Relaxed structures from a DFT study of the etch step *AlCl + HCl(g) → *AlCl-Cl + H (on 1 Cl) (HCl splitting its H-Cl bond) on chlorinated α-Al2O3(0001), with 5.1 terminal Cl and 5.1 bridging OH per nm²

They can include metastable forms, forms that only their symmetry keeps from distorting, and reference structures, such as a clean host or a free molecule. Many lattices were held, and may come from another functional. Learned potentials proposed many of the starting structures, and made any amorphous part.

A slab (56 Al, 14 Cl, 14 H and 84 O atoms), relaxed in r2SCAN+rVV10 with the first 49 atoms held:
168
Lattice="12.5758 0 0 -6.2879 10.891 0 0 0 27.5" pbc="T T F"
Cl 7.958 1.451 6
Cl 3.473 2.996 6
Cl -1.035 4.543 6
Cl 7.07 6.114 6
Cl 2.557 7.667 6
Cl -1.926 9.218 6
Cl 6.163 10.778 6
H 1.761 1.189 7.833
H 9.84 2.75 7.829
H 5.354 4.301 7.833
H 0.86 5.86 7.831
H -3.632 7.416 7.831
H 4.453 8.972 7.831
H -0.038 10.528 7.832
Al 7.937 1.525 8.087
Al 3.446 3.079 8.087
Al -1.046 4.635 8.087
Al 7.04 6.192 8.087
Al 2.547 7.748 8.087
Al -1.944 9.303 8.087
Al 6.141 10.86 8.087
O 1.212 1.088 8.631
O 9.296 2.645 8.631
O 4.805 4.2 8.631
O 0.312 5.756 8.629
O -4.177 7.312 8.631
O 3.905 8.868 8.629
O -0.585 10.424 8.63
O 10.987 0.624 8.8
O 3.785 1.535 8.829
O 6.496 2.179 8.801
O -0.706 3.09 8.828
O 2.005 3.735 8.8
O 7.377 4.646 8.828
O -2.487 5.291 8.801
O 2.886 6.202 8.827
O 5.598 6.847 8.8
O -1.605 7.758 8.828
O 1.106 8.403 8.801
O 6.479 9.314 8.828
O -3.385 9.959 8.801
O 1.988 10.87 8.827
Al 5.338 1.126 9.641
Al 0.847 2.682 9.64
Al 8.931 4.238 9.641
Al 4.44 5.794 9.639
Al -0.051 7.349 9.64
Al -4.543 8.906 9.64
Al 3.542 10.462 9.64
Al 2.734 0.52 9.984
Al 10.818 2.077 9.983
Al 6.327 3.632 9.984
Al 1.836 5.188 9.983
Al -2.656 6.744 9.983
Al 5.429 8.299 9.983
Al 0.937 9.856 9.984
O 4.308 0.08 10.878
O 6.744 0.547 10.909
O 9.609 0.964 10.921
O -0.183 1.635 10.877
O 2.253 2.102 10.909
O 5.118 2.52 10.922
O 7.901 3.192 10.878
O 10.337 3.658 10.909
O 0.627 4.076 10.921
O 3.41 4.747 10.877
O 5.846 5.214 10.909
O 8.711 5.632 10.921
O -1.082 6.303 10.877
O 1.355 6.77 10.909
O 4.22 7.187 10.921
O 7.003 7.859 10.877
O -3.137 8.326 10.909
O -0.272 8.743 10.922
O 2.511 9.415 10.877
O 4.948 9.882 10.908
O -4.763 10.299 10.921
Al 12.562 0.004 11.734
Al 8.07 1.56 11.734
Al 3.579 3.115 11.735
Al -0.913 4.672 11.734
Al 7.172 6.227 11.735
Al 2.681 7.783 11.734
Al -1.812 9.338 11.734
Al 5.406 1.031 12.239
Al 0.915 2.586 12.239
Al 8.999 4.143 12.239
Al 4.508 5.698 12.239
Al 0.016 7.254 12.239
Al -4.475 8.81 12.239
Al 3.609 10.366 12.238
O 8.357 0.07 13.052
O 11.223 0.488 13.064
O 1.085 0.955 13.098
O 3.866 1.626 13.053
O 6.732 2.044 13.064
O 9.17 2.511 13.097
O -0.625 3.182 13.052
O 2.241 3.599 13.064
O 4.678 4.066 13.098
O 7.459 4.738 13.053
O -2.251 5.156 13.064
O 0.187 5.622 13.097
O 2.968 6.293 13.051
O 5.833 6.712 13.065
O 8.27 7.178 13.098
O -1.524 7.85 13.053
O 1.342 8.267 13.064
O 3.779 8.734 13.097
O 6.561 9.406 13.052
O -3.15 9.824 13.065
O -0.712 10.29 13.097
Al 2.658 0.514 13.996
Al 10.743 2.07 13.995
Al 6.251 3.625 13.996
Al 1.76 5.18 13.995
Al -2.732 6.738 13.995
Al 5.353 8.294 13.995
Al 0.861 9.848 13.993
Al 8.138 1.465 14.329
Al 3.646 3.021 14.33
Al -0.845 4.577 14.329
Al 7.239 6.133 14.33
Al 2.748 7.688 14.329
Al -1.743 9.245 14.329
Al -6.235 10.8 14.329
O 9.691 1.053 15.148
O 0.707 4.164 15.147
O 8.791 5.72 15.149
O 4.3 7.276 15.148
O -0.19 8.832 15.147
O -4.683 10.388 15.149
O 6.981 0.412 15.172
O 2.49 1.968 15.178
O 5.198 2.608 15.151
O -2.002 3.524 15.174
O 6.082 5.08 15.177
O 1.592 6.635 15.175
O -2.9 8.193 15.175
O 5.184 9.748 15.176
O -0.315 1.5 15.346
O 7.77 3.057 15.344
O 3.277 4.612 15.343
O -1.213 6.169 15.344
O 6.871 7.725 15.345
O 2.38 9.279 15.345
O -2.111 10.837 15.344
Al 5.538 1.062 15.887
Al 1.044 2.619 15.887
Al 9.13 4.174 15.887
Al 4.636 5.73 15.887
Al 0.147 7.286 15.886
Al -4.345 8.842 15.887
Al 3.739 10.398 15.887
H 11.717 1.392 16.148
H 7.226 2.95 16.146
H 2.734 4.505 16.146
H -1.757 6.062 16.147
H 6.325 7.619 16.145
H 1.833 9.173 16.146
H -2.653 10.729 16.147
Cl 5.547 1.122 17.973
Cl 1.015 2.706 17.972
Cl 9.107 4.241 17.972
Cl 4.603 5.81 17.972
Cl 0.125 7.359 17.971
Cl -4.359 8.913 17.972
Cl 3.7 10.473 17.973

A slab (56 Al, 15 Cl, 15 H and 84 O atoms), relaxed in r2SCAN+rVV10 with the first 49 atoms held:
170
Lattice="12.5758 0 0 -6.2879 10.891 0 0 0 27.5" pbc="T T F"
Cl 7.958 1.451 6
Cl 3.473 2.996 6
Cl -1.035 4.543 6
Cl 7.07 6.114 6
Cl 2.557 7.667 6
Cl -1.926 9.218 6
Cl 6.163 10.778 6
H 1.761 1.189 7.833
H 9.84 2.75 7.829
H 5.354 4.301 7.833
H 0.86 5.86 7.831
H -3.632 7.416 7.831
H 4.453 8.972 7.831
H -0.038 10.528 7.832
Al 7.937 1.525 8.087
Al 3.446 3.079 8.087
Al -1.046 4.635 8.087
Al 7.04 6.192 8.087
Al 2.547 7.748 8.087
Al -1.944 9.303 8.087
Al 6.141 10.86 8.087
O 1.212 1.088 8.631
O 9.296 2.645 8.631
O 4.805 4.2 8.631
O 0.312 5.756 8.629
O -4.177 7.312 8.631
O 3.905 8.868 8.629
O -0.585 10.424 8.63
O 10.987 0.624 8.8
O 3.785 1.535 8.829
O 6.496 2.179 8.801
O -0.706 3.09 8.828
O 2.005 3.735 8.8
O 7.377 4.646 8.828
O -2.487 5.291 8.801
O 2.886 6.202 8.827
O 5.598 6.847 8.8
O -1.605 7.758 8.828
O 1.106 8.403 8.801
O 6.479 9.314 8.828
O -3.385 9.959 8.801
O 1.988 10.87 8.827
Al 5.338 1.126 9.641
Al 0.847 2.682 9.64
Al 8.931 4.238 9.641
Al 4.44 5.794 9.639
Al -0.051 7.349 9.64
Al -4.543 8.906 9.64
Al 3.542 10.462 9.64
Al 2.734 0.52 9.983
Al 10.818 2.076 9.984
Al 6.328 3.631 9.987
Al 1.837 5.187 9.984
Al -2.656 6.743 9.982
Al 5.427 8.3 9.982
Al 0.937 9.858 9.985
O 4.31 0.082 10.875
O 6.748 0.552 10.917
O 9.608 0.965 10.925
O -0.182 1.634 10.875
O 2.255 2.102 10.91
O 5.122 2.52 10.927
O 7.899 3.191 10.884
O 10.336 3.658 10.909
O 0.629 4.076 10.918
O 3.412 4.745 10.88
O 5.845 5.213 10.91
O 8.71 5.63 10.923
O -1.082 6.302 10.876
O 1.355 6.771 10.908
O 4.219 7.188 10.918
O 7.001 7.859 10.875
O -3.138 8.323 10.903
O -0.272 8.744 10.92
O 2.509 9.418 10.879
O 4.946 9.882 10.907
O -4.764 10.299 10.917
Al 12.561 0.002 11.732
Al 8.073 1.563 11.75
Al 3.581 3.112 11.741
Al -0.912 4.67 11.73
Al 7.17 6.228 11.731
Al 2.681 7.785 11.731
Al -1.814 9.34 11.725
Al 5.411 1.034 12.244
Al 0.92 2.584 12.238
Al 8.996 4.145 12.243
Al 4.506 5.694 12.24
Al 0.017 7.255 12.238
Al -4.477 8.808 12.234
Al 3.604 10.369 12.239
O -0.62 3.182 13.042
O 2.967 6.294 13.047
O -1.525 7.843 13.049
O 6.559 9.406 13.046
O -3.152 9.817 13.045
O 8.356 0.077 13.069
O 11.223 0.488 13.061
O 1.088 0.952 13.097
O 3.872 1.631 13.055
O 6.731 2.05 13.096
O 9.166 2.513 13.104
O 2.244 3.599 13.065
O 4.681 4.066 13.116
O 7.452 4.732 13.061
O -2.25 5.157 13.065
O 0.191 5.622 13.092
O 5.83 6.71 13.06
O 8.267 7.178 13.089
O 1.341 8.271 13.064
O 3.776 8.738 13.092
O -0.705 10.29 13.091
Al 2.664 0.505 13.995
Al 10.748 2.066 13.982
Al 6.248 3.629 14.024
Al 1.764 5.182 13.991
Al -2.736 6.738 13.998
Al 5.351 8.296 13.988
Al 0.86 9.855 14.005
Al 3.65 3.017 14.342
Al -0.832 4.579 14.319
Al 7.226 6.136 14.32
Al 2.742 7.692 14.322
Al -1.747 9.237 14.309
Al -6.232 10.799 14.328
Al 8.139 1.481 14.36
O 0.715 4.163 15.144
O 8.774 5.729 15.13
O 4.295 7.282 15.132
O -0.199 8.835 15.143
O -4.686 10.381 15.15
O 6.982 0.425 15.211
O 9.699 1.053 15.154
O 2.489 1.965 15.177
O 5.202 2.604 15.194
O -1.985 3.512 15.15
O 6.077 5.088 15.195
O 1.589 6.637 15.169
O -2.903 8.194 15.171
O 5.183 9.748 15.17
O -0.309 1.498 15.341
O 6.861 7.728 15.327
O 2.376 9.28 15.349
O -2.14 10.835 15.253
O 7.817 3.076 15.425
O 3.28 4.614 15.353
O -1.209 6.157 15.356
Al 5.501 1.029 15.893
Al 1.046 2.617 15.885
Al 9.186 4.213 15.869
Al 4.625 5.748 15.89
Al 0.143 7.289 15.882
Al -4.35 8.835 15.886
Al 3.741 10.394 15.884
H 11.712 1.394 16.135
H 2.721 4.517 16.146
H 6.323 7.628 16.134
H -2.625 10.722 16.095
H 7.273 2.984 16.242
H -1.705 5.988 16.188
H 1.845 9.155 16.157
Cl 5.075 0.657 17.923
Cl 9.736 4.692 17.871
Cl 1.019 2.708 17.971
Cl 4.53 5.94 17.968
Cl 0.184 7.405 17.967
Cl -4.449 8.825 17.972
Cl 3.731 10.466 17.972
Cl 6.776 3.196 18.437
H 7.657 4.131 18.593

A slab (56 Al, 15 Cl, 15 H and 84 O atoms), relaxed in r2SCAN+rVV10 with the first 49 atoms held:
170
Lattice="12.5758 0 0 -6.2879 10.891 0 0 0 27.5" pbc="T T F"
Cl 7.958 1.451 6
Cl 3.473 2.996 6
Cl -1.035 4.543 6
Cl 7.07 6.114 6
Cl 2.557 7.667 6
Cl -1.926 9.218 6
Cl 6.163 10.778 6
H 1.761 1.189 7.833
H 9.84 2.75 7.829
H 5.354 4.301 7.833
H 0.86 5.86 7.831
H -3.632 7.416 7.831
H 4.453 8.972 7.831
H -0.038 10.528 7.832
Al 7.937 1.525 8.087
Al 3.446 3.079 8.087
Al -1.046 4.635 8.087
Al 7.04 6.192 8.087
Al 2.547 7.748 8.087
Al -1.944 9.303 8.087
Al 6.141 10.86 8.087
O 1.212 1.088 8.631
O 9.296 2.645 8.631
O 4.805 4.2 8.631
O 0.312 5.756 8.629
O -4.177 7.312 8.631
O 3.905 8.868 8.629
O -0.585 10.424 8.63
O 10.987 0.624 8.8
O 3.785 1.535 8.829
O 6.496 2.179 8.801
O -0.706 3.09 8.828
O 2.005 3.735 8.8
O 7.377 4.646 8.828
O -2.487 5.291 8.801
O 2.886 6.202 8.827
O 5.598 6.847 8.8
O -1.605 7.758 8.828
O 1.106 8.403 8.801
O 6.479 9.314 8.828
O -3.385 9.959 8.801
O 1.988 10.87 8.827
Al 5.338 1.126 9.641
Al 0.847 2.682 9.64
Al 8.931 4.238 9.641
Al 4.44 5.794 9.639
Al -0.051 7.349 9.64
Al -4.543 8.906 9.64
Al 3.542 10.462 9.64
Al 2.732 0.521 9.983
Al 10.818 2.078 9.985
Al 6.327 3.632 9.983
Al 1.835 5.188 9.984
Al -2.655 6.743 9.986
Al 5.43 8.299 9.984
Al 0.937 9.855 9.982
O 4.306 0.079 10.875
O 6.744 0.544 10.903
O 9.609 0.965 10.92
O -0.186 1.638 10.88
O 2.25 2.102 10.908
O 5.117 2.519 10.918
O 7.903 3.193 10.876
O 10.341 3.664 10.919
O 0.625 4.075 10.926
O 3.411 4.746 10.874
O 5.849 5.213 10.909
O 8.715 5.632 10.927
O -1.084 6.303 10.882
O 1.352 6.769 10.908
O 4.222 7.187 10.917
O 7.005 7.857 10.88
O -3.138 8.325 10.91
O -0.273 8.742 10.922
O 2.512 9.415 10.874
O 4.949 9.883 10.908
O -4.763 10.299 10.92
Al 12.562 0.004 11.733
Al 8.067 1.56 11.725
Al 3.578 3.114 11.731
Al -0.909 4.676 11.75
Al 7.174 6.224 11.739
Al 2.681 7.782 11.73
Al -1.812 9.339 11.732
Al 5.403 1.027 12.234
Al 0.908 2.589 12.241
Al 9.005 4.145 12.243
Al 4.511 5.697 12.235
Al 0.013 7.259 12.243
Al -4.475 8.805 12.24
Al 3.611 10.366 12.238
O 8.357 0.064 13.05
O 3.864 1.627 13.047
O 6.73 2.039 13.046
O 2.973 6.293 13.038
O 6.562 9.406 13.049
O 11.222 0.491 13.066
O 1.082 0.958 13.096
O 9.175 2.513 13.097
O -0.629 3.189 13.072
O 2.241 3.6 13.06
O 4.68 4.065 13.094
O 7.467 4.741 13.056
O -2.253 5.161 13.1
O 0.181 5.623 13.098
O 5.838 6.71 13.062
O 8.275 7.176 13.115
O -1.533 7.846 13.056
O 1.344 8.27 13.062
O 3.784 8.733 13.089
O -3.154 9.823 13.062
O -0.716 10.291 13.089
Al 2.655 0.517 13.989
Al 10.742 2.074 14.008
Al 6.253 3.618 13.987
Al 1.763 5.18 13.979
Al -2.731 6.745 14.026
Al 5.356 8.293 13.99
Al 0.857 9.846 14.004
Al 8.134 1.454 14.31
Al 3.647 3.02 14.328
Al 7.241 6.131 14.337
Al 2.76 7.69 14.319
Al -1.758 9.249 14.32
Al 6.336 10.802 14.326
Al -0.843 4.596 14.36
O 9.681 1.056 15.145
O 5.197 2.602 15.145
O 0.716 4.163 15.148
O 1.604 6.621 15.139
O 4.308 7.27 15.141
O -0.213 8.838 15.123
O -4.686 10.393 15.142
O 6.978 0.414 15.17
O 2.488 1.968 15.172
O -2 3.538 15.219
O 6.085 5.075 15.173
O 8.792 5.721 15.198
O -2.909 8.202 15.192
O 5.181 9.746 15.166
O 7.742 3.051 15.269
O 3.285 4.608 15.343
O 6.868 7.722 15.344
O -2.122 10.841 15.329
O -0.319 1.499 15.355
O -1.159 6.195 15.418
O 2.387 9.262 15.364
Al 5.531 1.055 15.883
Al 1.046 2.618 15.885
Al 9.091 4.143 15.875
Al 4.641 5.727 15.883
Al 0.214 7.336 15.886
Al -4.362 8.852 15.891
Al 3.735 10.398 15.883
H 7.22 2.943 16.087
H 2.729 4.505 16.137
H 6.317 7.624 16.143
H -2.669 10.745 16.13
H 11.729 1.365 16.165
H -1.689 6.105 16.243
H 1.909 9.058 16.207
Cl 0.841 7.867 17.838
Cl 8.67 3.828 17.94
Cl 5.461 1.095 17.969
Cl 1.039 2.725 17.972
Cl 4.644 5.809 17.97
Cl -4.502 8.964 17.972
Cl 3.828 10.546 17.965
H -2.904 5.59 18.541
Cl -1.928 6.45 18.47

A slab (56 Al, 15 Cl, 15 H and 84 O atoms), relaxed in r2SCAN+rVV10 with the first 49 atoms held:
170
Lattice="12.5758 0 0 -6.2879 10.891 0 0 0 27.5" pbc="T T F"
Cl 7.958 1.451 6
Cl 3.473 2.996 6
Cl -1.035 4.543 6
Cl 7.07 6.114 6
Cl 2.557 7.667 6
Cl -1.926 9.218 6
Cl 6.163 10.778 6
H 1.761 1.189 7.833
H 9.84 2.75 7.829
H 5.354 4.301 7.833
H 0.86 5.86 7.831
H -3.632 7.416 7.831
H 4.453 8.972 7.831
H -0.038 10.528 7.832
Al 7.937 1.525 8.087
Al 3.446 3.079 8.087
Al -1.046 4.635 8.087
Al 7.04 6.192 8.087
Al 2.547 7.748 8.087
Al -1.944 9.303 8.087
Al 6.141 10.86 8.087
O 1.212 1.088 8.631
O 9.296 2.645 8.631
O 4.805 4.2 8.631
O 0.312 5.756 8.629
O -4.177 7.312 8.631
O 3.905 8.868 8.629
O -0.585 10.424 8.63
O 10.987 0.624 8.8
O 3.785 1.535 8.829
O 6.496 2.179 8.801
O -0.706 3.09 8.828
O 2.005 3.735 8.8
O 7.377 4.646 8.828
O -2.487 5.291 8.801
O 2.886 6.202 8.827
O 5.598 6.847 8.8
O -1.605 7.758 8.828
O 1.106 8.403 8.801
O 6.479 9.314 8.828
O -3.385 9.959 8.801
O 1.988 10.87 8.827
Al 5.338 1.126 9.641
Al 0.847 2.682 9.64
Al 8.931 4.238 9.641
Al 4.44 5.794 9.639
Al -0.051 7.349 9.64
Al -4.543 8.906 9.64
Al 3.542 10.462 9.64
Al 2.734 0.52 9.985
Al 10.82 2.076 9.985
Al 6.327 3.631 9.984
Al 1.836 5.187 9.983
Al -2.657 6.745 9.982
Al 5.428 8.301 9.985
Al 0.937 9.855 9.982
O 4.309 0.078 10.875
O 6.747 0.545 10.909
O 9.613 0.965 10.926
O -0.186 1.636 10.882
O 2.251 2.102 10.909
O 5.121 2.52 10.918
O 7.904 3.189 10.881
O 10.337 3.657 10.911
O 0.626 4.074 10.922
O 3.41 4.747 10.875
O 5.847 5.216 10.908
O 8.711 5.632 10.919
O -1.084 6.302 10.876
O 1.354 6.767 10.902
O 4.218 7.188 10.919
O 7 7.862 10.879
O -3.139 8.326 10.908
O -0.273 8.743 10.917
O 2.513 9.417 10.874
O 4.951 9.888 10.916
O -4.764 10.299 10.925
Al 12.565 0.008 11.748
Al 8.071 1.555 11.74
Al 3.579 3.114 11.731
Al -0.913 4.672 11.732
Al 7.172 6.229 11.731
Al 2.677 7.785 11.726
Al -1.811 9.337 11.732
Al 5.411 1.028 12.237
Al 0.912 2.591 12.245
Al 8.999 4.137 12.238
Al 4.506 5.7 12.238
Al 0.015 7.251 12.234
Al -4.481 8.814 12.241
Al 3.614 10.368 12.242
O 3.873 1.627 13.039
O 7.463 4.738 13.049
O -1.526 7.852 13.046
O 1.339 8.261 13.046
O 8.365 0.075 13.055
O 11.221 0.494 13.095
O 1.079 0.956 13.097
O 6.737 2.043 13.062
O 9.174 2.511 13.12
O -0.635 3.179 13.058
O 2.242 3.604 13.065
O 4.681 4.066 13.088
O -2.258 5.154 13.065
O 0.183 5.622 13.091
O 2.965 6.287 13.053
O 5.833 6.717 13.064
O 8.268 7.181 13.095
O 3.786 8.734 13.09
O 6.559 9.413 13.069
O -3.149 9.825 13.061
O -0.708 10.288 13.097
Al 2.66 0.514 13.98
Al 10.745 2.07 14.022
Al 6.251 3.625 13.981
Al 1.756 5.18 14.012
Al -2.733 6.743 13.987
Al 5.349 8.303 14.006
Al 0.867 9.84 13.996
Al 8.143 1.456 14.34
Al 3.658 3.025 14.322
Al -0.856 4.58 14.319
Al 7.229 6.141 14.32
Al 2.744 7.682 14.311
Al -1.742 9.246 14.328
Al -6.233 10.821 14.359
O 2.499 1.954 15.138
O 5.208 2.604 15.141
O 0.683 4.172 15.133
O 8.781 5.733 15.147
O 4.292 7.279 15.142
O -0.195 8.827 15.149
O -4.675 10.389 15.149
O 6.98 0.41 15.175
O 9.695 1.05 15.2
O -2.007 3.532 15.199
O 6.082 5.076 15.16
O 1.588 6.643 15.178
O -2.904 8.193 15.17
O 5.187 9.764 15.211
O -1.228 6.175 15.315
O 2.355 9.283 15.252
O -2.107 10.832 15.346
O -0.259 1.531 15.417
O 7.766 3.053 15.354
O 3.29 4.596 15.369
O 6.867 7.723 15.358
Al 5.536 1.059 15.885
Al 1.115 2.671 15.898
Al 9.106 4.186 15.857
Al 4.638 5.732 15.88
Al 0.136 7.281 15.885
Al -4.345 8.843 15.884
Al 3.71 10.365 15.905
H 7.188 2.96 16.134
H -1.763 6.085 16.125
H 1.878 9.166 16.097
H -2.665 10.727 16.138
H -0.819 1.461 16.226
H 2.821 4.374 16.216
H 6.33 7.592 16.163
Cl 1.812 3.209 17.827
Cl 3.295 9.953 17.926
Cl 5.54 1.153 17.971
Cl 9.036 4.308 17.971
Cl 4.809 5.889 17.958
Cl -0.034 7.269 17.967
Cl -4.327 8.961 17.972
H 10.455 2.762 18.235
Cl 11.372 1.837 18.37

A slab (56 Al, 15 Cl, 15 H and 84 O atoms), relaxed in r2SCAN+rVV10 with the first 49 atoms held:
170
Lattice="12.5758 0 0 -6.2879 10.891 0 0 0 27.5" pbc="T T F"
Cl 7.958 1.451 6
Cl 3.473 2.996 6
Cl -1.035 4.543 6
Cl 7.07 6.114 6
Cl 2.557 7.667 6
Cl -1.926 9.218 6
Cl 6.163 10.778 6
H 1.761 1.189 7.833
H 9.84 2.75 7.829
H 5.354 4.301 7.833
H 0.86 5.86 7.831
H -3.632 7.416 7.831
H 4.453 8.972 7.831
H -0.038 10.528 7.832
Al 7.937 1.525 8.087
Al 3.446 3.079 8.087
Al -1.046 4.635 8.087
Al 7.04 6.192 8.087
Al 2.547 7.748 8.087
Al -1.944 9.303 8.087
Al 6.141 10.86 8.087
O 1.212 1.088 8.631
O 9.296 2.645 8.631
O 4.805 4.2 8.631
O 0.312 5.756 8.629
O -4.177 7.312 8.631
O 3.905 8.868 8.629
O -0.585 10.424 8.63
O 10.987 0.624 8.8
O 3.785 1.535 8.829
O 6.496 2.179 8.801
O -0.706 3.09 8.828
O 2.005 3.735 8.8
O 7.377 4.646 8.828
O -2.487 5.291 8.801
O 2.886 6.202 8.827
O 5.598 6.847 8.8
O -1.605 7.758 8.828
O 1.106 8.403 8.801
O 6.479 9.314 8.828
O -3.385 9.959 8.801
O 1.988 10.87 8.827
Al 5.338 1.126 9.641
Al 0.847 2.682 9.64
Al 8.931 4.238 9.641
Al 4.44 5.794 9.639
Al -0.051 7.349 9.64
Al -4.543 8.906 9.64
Al 3.542 10.462 9.64
Al 2.734 0.519 9.983
Al 10.817 2.077 9.981
Al 6.326 3.634 9.986
Al 1.835 5.188 9.982
Al -2.657 6.744 9.985
Al 5.43 8.298 9.985
Al 0.937 9.855 9.984
O 4.308 0.079 10.877
O 6.745 0.548 10.908
O 9.608 0.965 10.918
O -0.186 1.635 10.873
O 2.252 2.101 10.901
O 5.117 2.52 10.92
O 7.898 3.195 10.882
O 10.334 3.659 10.909
O 0.625 4.076 10.916
O 3.412 4.75 10.874
O 5.851 5.219 10.918
O 8.709 5.63 10.928
O -1.082 6.302 10.877
O 1.356 6.769 10.908
O 4.224 7.188 10.926
O 7.002 7.857 10.882
O -3.138 8.325 10.911
O -0.27 8.743 10.919
O 2.513 9.413 10.879
O 4.946 9.881 10.907
O -4.763 10.297 10.921
Al 12.561 0.004 11.727
Al 8.07 1.56 11.732
Al 3.575 3.117 11.725
Al -0.913 4.671 11.731
Al 7.175 6.232 11.749
Al 2.682 7.779 11.739
Al -1.81 9.338 11.734
Al 5.406 1.032 12.24
Al 0.911 2.585 12.232
Al 8.993 4.144 12.242
Al 4.512 5.701 12.243
Al 0.019 7.253 12.238
Al -4.476 8.813 12.245
Al 3.609 10.359 12.237
O 8.359 0.07 13.047
O -0.63 3.183 13.046
O 2.237 3.594 13.043
O -1.518 7.851 13.046
O 11.217 0.487 13.057
O 1.081 0.956 13.082
O 3.864 1.621 13.051
O 6.731 2.049 13.066
O 9.168 2.514 13.1
O 4.685 4.069 13.092
O 7.458 4.742 13.081
O -2.255 5.156 13.068
O 0.189 5.62 13.093
O 2.973 6.299 13.052
O 5.835 6.716 13.097
O 8.271 7.177 13.104
O 1.345 8.267 13.063
O 3.783 8.732 13.111
O 6.551 9.398 13.05
O -3.146 9.825 13.066
O -0.708 10.29 13.092
Al 2.652 0.515 14.001
Al 10.743 2.066 13.991
Al 6.243 3.633 14.011
Al 1.766 5.174 13.992
Al -2.726 6.74 13.99
Al 5.352 8.298 14.026
Al 0.864 9.848 13.989
Al 8.132 1.462 14.321
Al 3.638 3.015 14.31
Al -0.841 4.576 14.323
Al 2.752 7.687 14.337
Al -1.733 9.252 14.329
Al 6.328 10.803 14.309
Al 7.24 6.151 14.358
O 9.683 1.057 15.148
O 5.186 2.613 15.143
O 0.703 4.161 15.145
O -0.182 8.829 15.145
O -4.706 10.394 15.106
O 6.976 0.41 15.162
O 2.483 1.974 15.175
O -1.998 3.522 15.176
O 3.251 4.613 15.246
O 6.079 5.103 15.232
O 8.797 5.72 15.173
O 1.591 6.635 15.173
O 4.304 7.28 15.187
O -2.887 8.181 15.16
O 5.181 9.757 15.181
O -0.327 1.503 15.315
O -1.208 6.166 15.335
O 2.38 9.282 15.348
O 7.759 3.049 15.357
O 6.937 7.749 15.415
O -2.104 10.825 15.373
Al 5.534 1.066 15.882
Al 1.033 2.615 15.884
Al 9.126 4.157 15.86
Al 4.588 5.712 15.902
Al 0.149 7.284 15.883
Al -4.28 8.908 15.896
Al 3.734 10.404 15.888
H 11.724 1.393 16.129
H 2.765 4.515 16.091
H -1.758 6.065 16.132
H 1.823 9.182 16.142
H 7.229 2.903 16.164
H -2.597 10.627 16.213
H 6.49 7.519 16.256
Cl -3.694 9.563 17.826
Cl 4.011 5.444 17.912
Cl 5.719 1.263 17.956
Cl 0.859 2.623 17.965
Cl 9.128 4.192 17.977
Cl 0.096 7.358 17.97
Cl 3.717 10.484 17.977
H 7.747 5.85 18.233
Cl 6.961 6.873 18.434
